Relaxed structures from a DFT study of these cases:
- tricarbonyl(trimethylenemethane)ruthenium adsorbed on a full inhibitor layer of methanethiol (bound by MeSH → CH3S* + ½ H2; 6.2 per nm²) on bare TiN(100)
- the reaction Ru(tmm)(CO)3 → Ru(tmm)(CO)2* + CO* (Ru(tmm)(CO)3 = tricarbonyl(trimethylenemethane)ruthenium) at a full inhibitor layer of methanethiol (bound by MeSH → CH3S* + ½ H2; 6.2 per nm²) on bare TiN(100)
- the reaction [CH3S]* + Ru(tmm)(CO)3 → [CH3S]Ru(tmm)(CO)2* + CO (Ru(tmm)(CO)3 = tricarbonyl(trimethylenemethane)ruthenium) at a full inhibitor layer of methanethiol (bound by MeSH → CH3S* + ½ H2; 6.2 per nm²) on bare TiN(100)
- tricarbonyl(trimethylenemethane)ruthenium adsorbed on a full inhibitor layer of methanethiol (bound by MeSH → CH3S* + ½ H2; 6.2 per nm²), less one molecule per cell, on bare TiN(100)
- the reaction [CH3S]* + Ru(tmm)(CO)3 → [CH3S]Ru(tmm)(CO)2* + CO (Ru(tmm)(CO)3 = tricarbonyl(trimethylenemethane)ruthenium) at a full inhibitor layer of methanethiol (bound by MeSH → CH3S* + ½ H2; 6.2 per nm²), less one molecule per cell, on bare TiN(100)
- the reaction Ru(tmm)(CO)3 → Ru(tmm)(CO)2* + CO* (Ru(tmm)(CO)3 = tricarbonyl(trimethylenemethane)ruthenium) at a full inhibitor layer of methanethiol (bound by MeSH → CH3S* + ½ H2; 6.2 per nm²), less one molecule per cell, on bare TiN(100)

They can include metastable forms and reference structures, such as a clean host or a free molecule. Learned potentials proposed many of the starting structures, and made any amorphous part.

A slab (C10H30N80S10Ti80), relaxed in r2SCAN+rVV10 with the first 80 atoms held:
210
Lattice="13.3585 0 0 0 13.3585 0 0 0 25" pbc="T T F"
N 0 0 6
N 6.679 0 6
Ti 4.676 0.668 6
Ti 11.355 0.668 6
N 2.672 1.336 6
N 9.351 1.336 6
Ti 0.668 2.004 6
Ti 7.347 2.004 6
N 5.343 2.672 6
N 12.023 2.672 6
Ti 3.34 3.34 6
Ti 10.019 3.34 6
N 1.336 4.008 6
N 8.015 4.008 6
Ti 6.011 4.676 6
Ti 12.691 4.676 6
N 4.008 5.343 6
N 10.687 5.343 6
Ti 2.004 6.011 6
Ti 8.683 6.011 6
N 0 6.679 6
N 6.679 6.679 6
Ti 4.676 7.347 6
Ti 11.355 7.347 6
N 2.672 8.015 6
N 9.351 8.015 6
Ti 0.668 8.683 6
Ti 7.347 8.683 6
N 5.343 9.351 6
N 12.023 9.351 6
Ti 3.34 10.019 6
Ti 10.019 10.019 6
N 1.336 10.687 6
N 8.015 10.687 6
Ti 6.011 11.355 6
Ti 12.691 11.355 6
N 4.008 12.023 6
N 10.687 12.023 6
Ti 2.004 12.691 6
Ti 8.683 12.691 6
Ti 0 0 8.112
Ti 6.679 0 8.112
N 4.676 0.668 8.112
N 11.355 0.668 8.112
Ti 2.672 1.336 8.112
Ti 9.351 1.336 8.112
N 0.668 2.004 8.112
N 7.347 2.004 8.112
Ti 5.343 2.672 8.112
Ti 12.023 2.672 8.112
N 3.34 3.34 8.112
N 10.019 3.34 8.112
Ti 1.336 4.008 8.112
Ti 8.015 4.008 8.112
N 6.011 4.676 8.112
N 12.691 4.676 8.112
Ti 4.008 5.343 8.112
Ti 10.687 5.343 8.112
N 2.004 6.011 8.112
N 8.683 6.011 8.112
Ti 0 6.679 8.112
Ti 6.679 6.679 8.112
N 4.676 7.347 8.112
N 11.355 7.347 8.112
Ti 2.672 8.015 8.112
Ti 9.351 8.015 8.112
N 0.668 8.683 8.112
N 7.347 8.683 8.112
Ti 5.343 9.351 8.112
Ti 12.023 9.351 8.112
N 3.34 10.019 8.112
N 10.019 10.019 8.112
Ti 1.336 10.687 8.112
Ti 8.015 10.687 8.112
N 6.011 11.355 8.112
N 12.691 11.355 8.112
Ti 4.008 12.023 8.112
Ti 10.687 12.023 8.112
N 2.004 12.691 8.112
N 8.683 12.691 8.112
N 6.679 0.019 10.242
Ti 11.351 0.611 10.207
Ti 4.632 0.708 10.217
N 9.351 1.336 10.233
Ti 0.712 1.964 10.217
Ti 7.351 2.061 10.207
N 12.023 2.653 10.243
Ti 3.343 3.34 10.249
Ti 10.002 3.387 10.2
Ti 6.005 4.679 10.22
Ti 12.681 4.675 10.232
Ti 1.992 6.005 10.236
Ti 8.701 5.959 10.227
N 6.678 6.694 10.247
Ti 11.351 7.301 10.19
Ti 4.627 7.383 10.237
N 9.351 8.015 10.237
Ti 0.716 8.647 10.237
Ti 7.351 8.73 10.19
N 12.024 9.337 10.247
Ti 3.352 10.025 10.236
Ti 10.001 10.071 10.228
Ti 6.02 11.355 10.232
Ti 12.697 11.351 10.221
Ti 8.7 12.643 10.201
Ti 2.001 12.69 10.248
N 2.672 1.336 10.285
N 5.346 2.689 10.251
N 1.333 3.993 10.269
N 8.008 4.019 10.287
N 10.688 5.336 10.283
N 4.001 5.356 10.268
N 13.353 6.666 10.255
N 2.672 8.015 10.292
N 5.349 9.364 10.255
N 1.342 10.674 10.268
N 8.014 10.694 10.285
N 4.011 12.037 10.269
N 10.694 12.011 10.289
N 13.356 13.341 10.251
Ti 6.684 0.015 12.204
Ti 9.35 1.336 12.192
Ti 12.018 2.656 12.204
Ti 6.674 6.686 12.21
N 11.308 7.366 12.222
Ti 9.351 8.014 12.202
N 7.394 8.663 12.222
Ti 12.027 9.345 12.211
N 4.717 0.729 12.26
N 11.307 0.688 12.288
N 0.627 1.943 12.26
N 7.395 1.984 12.29
Ti 5.365 2.723 12.348
N 10.04 3.294 12.254
N 3.385 3.355 12.34
N 12.686 4.596 12.326
N 6.002 4.757 12.273
N 1.937 5.985 12.286
Ti 13.325 6.636 12.349
N 4.712 7.402 12.321
N 0.631 8.629 12.321
Ti 5.376 9.394 12.349
N 3.406 10.044 12.285
N 12.701 11.274 12.276
N 6.016 11.435 12.325
N 1.959 12.676 12.34
N 8.662 12.737 12.255
Ti 13.34 13.307 12.348
Ti 1.358 3.934 12.367
Ti 3.96 5.404 12.372
N 8.664 6.048 12.353
N 10.038 9.98 12.351
Ti 1.383 10.626 12.372
Ti 3.985 12.098 12.367
Ti 8.007 3.997 12.642
Ti 10.693 5.342 12.64
Ti 8.01 10.687 12.639
Ti 10.698 12.037 12.641
Ti 2.672 1.337 12.703
Ti 2.672 8.015 12.688
S 12.028 6.493 14.538
S 6.672 9.54 14.537
S 3.769 0.051 14.59
S 1.575 2.622 14.59
S 6.346 3.445 14.569
S 9.545 4.293 14.61
S 3.118 6.356 14.579
S 2.227 9.675 14.579
S 9.163 11.729 14.61
S 12.358 12.597 14.57
H 7.34 1.251 14.891
H 11.351 1.429 14.877
H 8.457 6.39 15.134
H 5.277 7.307 15.146
H 0.07 8.721 15.148
H 10.252 9.63 15.131
H 13.02 4.401 15.243
H 5.658 11.621 15.246
H 3.692 3.565 15.294
H 1.656 12.462 15.296
C 11.733 0.64 15.532
C 6.976 2.052 15.541
C 12.705 5.319 15.74
C 8.88 5.567 15.714
C 4.431 6.899 15.7
C 0.914 9.133 15.701
C 9.827 10.452 15.71
C 6.002 10.714 15.743
C 2.798 3.198 15.796
C 2.548 12.834 15.797
H 12.544 1.051 16.132
H 10.918 0.304 16.174
H 6.174 1.66 16.164
H 7.805 2.392 16.163
H 0.213 5.775 16.22
H 8.094 5.127 16.328
H 4.761 6.04 16.287
H 9.682 5.954 16.342
H 0.583 9.993 16.285
H 9.024 10.063 16.336
H 5.158 10.246 16.25
H 10.609 10.892 16.328
H 2.273 0.309 16.444
H 3.069 2.365 16.446
H 2.358 4.002 16.385
H 4.043 7.674 16.361
H 1.304 8.361 16.366
H 2.991 12.033 16.389
H 11.947 5.085 16.487
H 6.775 10.97 16.468

A slab (C17H36N80O3RuS10Ti80), relaxed in r2SCAN+rVV10 with the first 80 atoms held:
227
Lattice="13.3585 0 0 0 13.3585 0 0 0 30" pbc="T T F"
N 0 0 6
N 6.679 0 6
Ti 4.676 0.668 6
Ti 11.355 0.668 6
N 2.672 1.336 6
N 9.351 1.336 6
Ti 0.668 2.004 6
Ti 7.347 2.004 6
N 5.343 2.672 6
N 12.023 2.672 6
Ti 3.34 3.34 6
Ti 10.019 3.34 6
N 1.336 4.008 6
N 8.015 4.008 6
Ti 6.011 4.676 6
Ti 12.691 4.676 6
N 4.008 5.343 6
N 10.687 5.343 6
Ti 2.004 6.011 6
Ti 8.683 6.011 6
N 0 6.679 6
N 6.679 6.679 6
Ti 4.676 7.347 6
Ti 11.355 7.347 6
N 2.672 8.015 6
N 9.351 8.015 6
Ti 0.668 8.683 6
Ti 7.347 8.683 6
N 5.343 9.351 6
N 12.023 9.351 6
Ti 3.34 10.019 6
Ti 10.019 10.019 6
N 1.336 10.687 6
N 8.015 10.687 6
Ti 6.011 11.355 6
Ti 12.691 11.355 6
N 4.008 12.023 6
N 10.687 12.023 6
Ti 2.004 12.691 6
Ti 8.683 12.691 6
Ti 0 0 8.112
Ti 6.679 0 8.112
N 4.676 0.668 8.112
N 11.355 0.668 8.112
Ti 2.672 1.336 8.112
Ti 9.351 1.336 8.112
N 0.668 2.004 8.112
N 7.347 2.004 8.112
Ti 5.343 2.672 8.112
Ti 12.023 2.672 8.112
N 3.34 3.34 8.112
N 10.019 3.34 8.112
Ti 1.336 4.008 8.112
Ti 8.015 4.008 8.112
N 6.011 4.676 8.112
N 12.691 4.676 8.112
Ti 4.008 5.343 8.112
Ti 10.687 5.343 8.112
N 2.004 6.011 8.112
N 8.683 6.011 8.112
Ti 0 6.679 8.112
Ti 6.679 6.679 8.112
N 4.676 7.347 8.112
N 11.355 7.347 8.112
Ti 2.672 8.015 8.112
Ti 9.351 8.015 8.112
N 0.668 8.683 8.112
N 7.347 8.683 8.112
Ti 5.343 9.351 8.112
Ti 12.023 9.351 8.112
N 3.34 10.019 8.112
N 10.019 10.019 8.112
Ti 1.336 10.687 8.112
Ti 8.015 10.687 8.112
N 6.011 11.355 8.112
N 12.691 11.355 8.112
Ti 4.008 12.023 8.112
Ti 10.687 12.023 8.112
N 2.004 12.691 8.112
N 8.683 12.691 8.112
N 6.681 0.02 10.246
Ti 11.335 0.621 10.227
Ti 4.632 0.706 10.214
N 9.352 1.34 10.246
Ti 0.706 1.965 10.218
Ti 7.367 2.053 10.224
N 5.349 2.687 10.243
Ti 3.338 3.34 10.237
Ti 10.002 3.378 10.229
Ti 6.008 4.677 10.21
Ti 12.68 4.673 10.235
Ti 1.989 6.005 10.234
Ti 8.706 5.952 10.224
N 6.68 6.695 10.235
N 13.353 6.665 10.248
Ti 11.352 7.292 10.19
Ti 4.629 7.385 10.231
N 9.353 8.014 10.229
Ti 0.718 8.648 10.23
Ti 7.353 8.733 10.187
N 12.024 9.333 10.242
Ti 3.354 10.026 10.233
Ti 10.001 10.072 10.225
Ti 6.023 11.358 10.231
Ti 12.695 11.352 10.211
Ti 2.001 12.691 10.242
Ti 8.705 12.658 10.223
N 13.35 13.343 10.248
N 2.67 1.335 10.28
N 12.02 2.655 10.254
N 1.331 3.994 10.268
N 8.009 4.014 10.298
N 10.69 5.329 10.285
N 4.001 5.357 10.263
N 2.674 8.015 10.29
N 5.351 9.367 10.252
N 1.343 10.673 10.266
N 8.015 10.7 10.284
N 4.011 12.038 10.266
N 10.692 12.014 10.295
Ti 6.687 0.015 12.207
Ti 12.017 2.664 12.22
N 5.999 4.768 12.246
Ti 6.676 6.691 12.193
N 11.3 7.358 12.224
Ti 9.355 8.012 12.189
N 7.397 8.66 12.227
Ti 12.03 9.337 12.203
N 12.7 11.263 12.245
N 4.708 0.731 12.26
N 11.324 0.684 12.313
Ti 9.353 1.355 12.264
N 0.629 1.94 12.257
N 7.373 1.986 12.309
Ti 5.34 2.719 12.335
N 10.033 3.33 12.338
N 3.375 3.355 12.322
N 12.689 4.6 12.323
N 1.94 5.987 12.293
N 8.678 6.03 12.316
Ti 13.33 6.644 12.347
N 4.72 7.407 12.306
N 0.636 8.631 12.308
Ti 5.375 9.397 12.347
N 3.408 10.046 12.28
N 10.043 9.966 12.326
N 6.015 11.436 12.32
N 1.961 12.675 12.327
N 8.662 12.728 12.287
Ti 13.346 13.303 12.347
Ti 1.36 3.936 12.366
Ti 3.97 5.403 12.363
Ti 1.383 10.622 12.372
Ti 3.984 12.098 12.364
Ti 7.98 4.002 12.617
Ti 8.01 10.673 12.645
Ti 10.708 12.017 12.62
Ti 2.666 1.334 12.706
Ti 10.682 5.349 12.669
Ti 2.681 8.014 12.683
S 6.133 3.545 14.525
H 7.79 6.577 14.47
S 12.172 6.56 14.53
S 6.65 9.567 14.537
S 12.509 12.434 14.543
S 3.755 0.042 14.584
O 9.363 1.392 14.554
S 1.552 2.616 14.576
S 3.192 6.365 14.567
S 2.249 9.668 14.572
S 9.252 11.566 14.62
S 9.289 4.707 14.88
H 10.353 9.443 14.995
H 6.598 1.228 15.093
H 5.361 7.297 15.115
H 11.932 1.333 15.232
H 0.069 8.81 15.215
H 5.701 11.686 15.225
C 8.428 6.259 15.294
H 1.672 12.412 15.324
H 3.593 3.642 15.38
H 13.046 4.482 15.389
H 0.864 5.803 15.505
H 9.162 7.041 15.494
C 9.257 0.98 15.613
C 6.462 2.166 15.637
C 13.174 5.534 15.635
C 9.927 10.225 15.629
C 12.216 0.405 15.731
C 4.512 6.906 15.675
C 0.967 9.139 15.736
C 6.009 10.769 15.728
C 2.713 3.195 15.839
C 2.561 12.812 15.81
H 7.357 2.403 16.204
H 7.812 6.098 16.174
H 9.128 9.796 16.234
H 5.142 10.334 16.228
H 13.143 0.594 16.27
H 5.614 2.039 16.311
H 4.83 6.05 16.272
H 4.133 7.696 16.325
H 1.345 8.311 16.338
H 10.713 10.625 16.269
H 11.436 0.117 16.439
H 0.723 9.985 16.381
H 3.031 12.026 16.402
H 2.282 0.286 16.457
H 3.01 2.345 16.455
H 2.205 3.933 16.46
H 6.785 10.998 16.46
H 12.877 5.711 16.666
C 11.622 3.448 17.328
Ru 9.935 4.274 17.411
O 12.631 2.919 17.511
C 10.514 6.058 17.487
H 7.072 4.262 17.686
O 10.854 7.132 17.733
H 8.121 1.948 17.778
C 8.934 2.413 18.312
C 7.889 4.613 18.308
H 9.658 1.727 18.735
H 7.751 5.584 18.771
C 8.715 3.655 18.97
C 9.891 4.206 19.579
H 10.613 3.529 20.019
H 9.834 5.188 20.035

A slab (C16H36N80O2RuS10Ti80), relaxed in r2SCAN+rVV10 with the first 80 atoms held:
225
Lattice="13.3585 0 0 0 13.3585 0 0 0 30" pbc="T T F"
N 0 0 6
N 6.679 0 6
Ti 4.676 0.668 6
Ti 11.355 0.668 6
N 2.672 1.336 6
N 9.351 1.336 6
Ti 0.668 2.004 6
Ti 7.347 2.004 6
N 5.343 2.672 6
N 12.023 2.672 6
Ti 3.34 3.34 6
Ti 10.019 3.34 6
N 1.336 4.008 6
N 8.015 4.008 6
Ti 6.011 4.676 6
Ti 12.691 4.676 6
N 4.008 5.343 6
N 10.687 5.343 6
Ti 2.004 6.011 6
Ti 8.683 6.011 6
N 0 6.679 6
N 6.679 6.679 6
Ti 4.676 7.347 6
Ti 11.355 7.347 6
N 2.672 8.015 6
N 9.351 8.015 6
Ti 0.668 8.683 6
Ti 7.347 8.683 6
N 5.343 9.351 6
N 12.023 9.351 6
Ti 3.34 10.019 6
Ti 10.019 10.019 6
N 1.336 10.687 6
N 8.015 10.687 6
Ti 6.011 11.355 6
Ti 12.691 11.355 6
N 4.008 12.023 6
N 10.687 12.023 6
Ti 2.004 12.691 6
Ti 8.683 12.691 6
Ti 0 0 8.112
Ti 6.679 0 8.112
N 4.676 0.668 8.112
N 11.355 0.668 8.112
Ti 2.672 1.336 8.112
Ti 9.351 1.336 8.112
N 0.668 2.004 8.112
N 7.347 2.004 8.112
Ti 5.343 2.672 8.112
Ti 12.023 2.672 8.112
N 3.34 3.34 8.112
N 10.019 3.34 8.112
Ti 1.336 4.008 8.112
Ti 8.015 4.008 8.112
N 6.011 4.676 8.112
N 12.691 4.676 8.112
Ti 4.008 5.343 8.112
Ti 10.687 5.343 8.112
N 2.004 6.011 8.112
N 8.683 6.011 8.112
Ti 0 6.679 8.112
Ti 6.679 6.679 8.112
N 4.676 7.347 8.112
N 11.355 7.347 8.112
Ti 2.672 8.015 8.112
Ti 9.351 8.015 8.112
N 0.668 8.683 8.112
N 7.347 8.683 8.112
Ti 5.343 9.351 8.112
Ti 12.023 9.351 8.112
N 3.34 10.019 8.112
N 10.019 10.019 8.112
Ti 1.336 10.687 8.112
Ti 8.015 10.687 8.112
N 6.011 11.355 8.112
N 12.691 11.355 8.112
Ti 4.008 12.023 8.112
Ti 10.687 12.023 8.112
N 2.004 12.691 8.112
N 8.683 12.691 8.112
N 6.678 0.019 10.241
Ti 11.351 0.612 10.21
Ti 4.63 0.706 10.221
N 9.354 1.339 10.239
Ti 0.706 1.969 10.22
Ti 7.353 2.059 10.204
N 5.346 2.688 10.244
Ti 3.34 3.342 10.239
Ti 10.004 3.388 10.217
Ti 6.01 4.678 10.224
Ti 12.683 4.674 10.235
Ti 1.991 6.006 10.237
Ti 8.703 5.955 10.228
N 6.68 6.693 10.241
Ti 11.351 7.293 10.192
Ti 4.631 7.384 10.234
N 9.352 8.015 10.233
Ti 0.718 8.649 10.232
Ti 7.352 8.732 10.191
N 12.023 9.333 10.245
Ti 3.355 10.026 10.235
Ti 10.003 10.072 10.225
Ti 12.693 11.348 10.214
Ti 6.021 11.358 10.232
Ti 8.7 12.645 10.204
Ti 1.996 12.69 10.246
N 13.352 13.342 10.25
N 2.669 1.336 10.283
N 12.02 2.656 10.252
N 1.333 3.995 10.271
N 8.01 4.016 10.294
N 10.69 5.331 10.288
N 4.003 5.357 10.264
N 13.353 6.666 10.251
N 2.674 8.015 10.29
N 5.352 9.367 10.254
N 1.344 10.673 10.265
N 8.014 10.696 10.286
N 4.009 12.039 10.269
N 10.692 12.012 10.286
Ti 6.688 0.019 12.203
Ti 9.355 1.338 12.201
Ti 12.013 2.665 12.219
Ti 6.677 6.682 12.202
N 11.297 7.36 12.22
Ti 9.352 8.018 12.194
N 7.397 8.663 12.229
Ti 12.029 9.34 12.21
N 4.71 0.728 12.272
N 11.309 0.683 12.298
N 0.623 1.941 12.256
N 7.395 1.982 12.267
Ti 5.343 2.729 12.337
N 10.032 3.309 12.335
N 3.379 3.356 12.332
N 12.687 4.603 12.33
N 6.001 4.759 12.294
N 1.941 5.991 12.3
N 8.678 6.032 12.318
N 4.722 7.408 12.305
N 0.639 8.634 12.308
N 3.408 10.044 12.28
N 12.703 11.264 12.252
N 6.014 11.439 12.322
N 1.951 12.673 12.328
N 8.664 12.736 12.261
Ti 13.335 13.301 12.343
Ti 1.355 3.94 12.371
Ti 3.969 5.4 12.364
Ti 13.333 6.65 12.352
Ti 5.38 9.398 12.35
N 10.038 9.979 12.351
Ti 1.385 10.619 12.37
Ti 3.982 12.101 12.367
Ti 7.999 3.979 12.626
Ti 8.01 10.688 12.646
Ti 10.69 12.024 12.641
Ti 2.658 1.338 12.708
Ti 10.691 5.356 12.653
Ti 2.686 8.013 12.687
H 7.927 6.568 14.519
S 12.173 6.626 14.535
S 6.663 9.575 14.54
S 12.372 12.486 14.531
S 3.689 0.034 14.593
S 1.537 2.625 14.576
S 6.271 3.258 14.572
S 3.223 6.354 14.572
S 2.256 9.679 14.574
S 9.166 11.73 14.616
H 6.217 0.845 14.788
S 9.376 4.645 14.817
H 11.355 1.282 14.985
H 7.872 1.502 15.017
H 5.428 7.234 15.071
H 10.256 9.631 15.137
C 6.812 1.653 15.221
H 5.659 11.674 15.209
C 8.494 6.146 15.349
H 0.098 8.796 15.258
H 1.585 12.407 15.271
H 3.603 3.616 15.36
H 13.198 4.627 15.403
C 11.783 0.47 15.582
H 0.87 6.05 15.613
C 13.206 5.68 15.68
C 4.58 6.87 15.65
H 9.216 6.887 15.693
C 9.824 10.449 15.718
C 5.994 10.772 15.722
C 2.713 3.198 15.827
C 0.987 9.176 15.762
C 2.451 12.823 15.783
H 12.62 0.864 16.155
H 7.816 5.883 16.157
H 5.14 10.319 16.228
H 11.01 0.094 16.251
H 6.644 1.618 16.298
H 4.885 6.011 16.25
H 4.238 7.676 16.301
H 9.017 10.059 16.337
H 10.602 10.885 16.344
H 2.137 0.311 16.394
H 2.223 3.956 16.438
H 1.388 8.393 16.408
H 0.719 10.047 16.362
H 2.904 12.056 16.411
H 2.999 2.351 16.452
H 6.762 11.032 16.45
H 12.835 5.801 16.695
H 8.666 1.453 16.873
C 11.859 3.396 17.223
H 7.23 3.607 17.167
Ru 10.073 3.97 17.241
O 12.913 2.982 17.449
C 9.299 1.877 17.636
C 10.452 5.769 17.626
C 7.927 3.883 17.949
H 10.062 1.22 18.035
O 10.702 6.826 18.015
C 8.812 2.907 18.492
H 7.631 4.712 18.581
C 9.836 3.463 19.337
H 10.603 2.804 19.726
H 9.592 4.314 19.962
